Relaxed structures from a DFT study of the gas-phase reaction Ru(chd)(CO)2 + Si(OH)2(OSiH3)2 → RuH(OSi(OH)(OSiH3)2)(chd)(CO)2; second reactant: a molecular model of a geminal silanol, surface modeled: silica, chd: 1,3-cyclohexadiene

They can include metastable forms and fragments. Learned potentials proposed many of the starting structures.

A free molecule (8 C, 16 H, 6 O, 1 Ru and 3 Si atoms, singlet), relaxed in ωB97X-D3(BJ):
34
pbc="F F F"
Ru -0.201 0.984 1.488
C -2.218 1.577 -0.151
H -2.426 2.548 0.305
C -3.279 0.553 -0.115
H -4.215 0.795 0.394
C -3.086 -0.638 -0.7
H -3.875 -1.397 -0.665
C -1.765 -1.005 -1.319
H -1.166 -1.512 -0.542
H -1.905 -1.73 -2.136
C -0.975 0.211 -1.822
H 0.082 -0.06 -1.944
H -1.341 0.526 -2.819
C -1.11 1.416 -0.928
H -0.447 2.27 -1.103
C -1.015 2.416 2.353
O -1.521 3.285 2.906
C 0.616 0.537 3.095
O 1.046 0.281 4.12
H -1.356 0.084 2.011
O 0.669 -0.595 0.467
Si 2.187 -1.022 0.624
O 2.507 -1.667 2.095
H 3.406 -1.963 2.263
O 2.654 -2.065 -0.545
Si 1.793 -2.965 -1.609
H 1.226 -2.11 -2.685
H 2.715 -3.955 -2.222
H 0.681 -3.681 -0.933
O 3.127 0.343 0.454
Si 2.471 1.755 -0.002
H 1.973 1.749 -1.397
H 1.295 2.187 0.868
H 3.453 2.846 0.196

The reactants' complex (8 C, 16 H, 6 O, 1 Ru and 3 Si atoms, singlet), relaxed in ωB97X-D3(BJ):
34
pbc="F F F"
Ru -0.562 1.224 1.022
C -1.173 1.982 -0.902
H -0.732 2.908 -1.278
C -0.512 0.724 -1.08
H 0.43 0.647 -1.63
C -1.115 -0.372 -0.388
H -0.537 -1.3 -0.355
C -2.627 -0.544 -0.421
H -2.913 -1.011 -1.38
H -2.924 -1.256 0.365
C -3.341 0.806 -0.235
H -4 0.782 0.647
H -3.993 1.027 -1.098
C -2.336 1.937 -0.073
H -2.765 2.904 0.211
C -0.214 2.877 1.895
O -0.045 3.894 2.393
C -1.565 0.403 2.466
O -2.144 -0.122 3.295
O 2.379 -1.814 1.822
H 2.368 -2.72 2.142
Si 2.668 -1.574 0.231
O 4.153 -2.076 -0.242
H 4.903 -1.541 0.031
O 1.629 -2.458 -0.653
Si 1.411 -2.733 -2.259
H 2.304 -3.821 -2.726
H 1.69 -1.494 -3.031
H -0.004 -3.13 -2.462
O 2.501 0.006 -0.039
Si 1.797 1.349 0.637
H 2.628 1.765 1.797
H 2.001 2.397 -0.407
H 0.636 0.333 1.706

A free molecule (8 C, 16 H, 6 O, 1 Ru and 3 Si atoms, singlet), relaxed in ωB97X-V:
34
pbc="F F F"
Ru -0.203 1.338 1.388
C -2.33 1.283 0.243
H -2.797 2.132 0.751
C -3.018 -0.02 0.34
H -3.782 -0.143 1.113
C -2.724 -1.012 -0.508
H -3.259 -1.966 -0.427
C -1.645 -0.933 -1.553
H -0.873 -1.658 -1.246
H -2.045 -1.303 -2.513
C -1.007 0.462 -1.748
H 0.087 0.364 -1.84
H -1.342 0.893 -2.71
C -1.36 1.505 -0.704
H -1.099 2.541 -0.954
C -0.547 3.124 1.81
O -0.775 4.217 2.073
C 0.83 1.144 2.96
O 1.391 1.034 3.945
H -1.341 0.908 2.379
O 0.076 -0.637 0.866
Si 1.478 -1.357 0.769
O 2.003 -1.878 2.23
H 2.769 -2.46 2.242
O 1.524 -2.615 -0.277
Si 1.829 -2.88 -1.863
H 1.604 -1.641 -2.661
H 3.236 -3.321 -2.05
H 0.914 -3.941 -2.355
O 2.6 -0.263 0.171
Si 2.514 1.351 0.092
H 2.986 1.841 -1.226
H 1.057 1.857 0.081
H 3.246 2.034 1.184
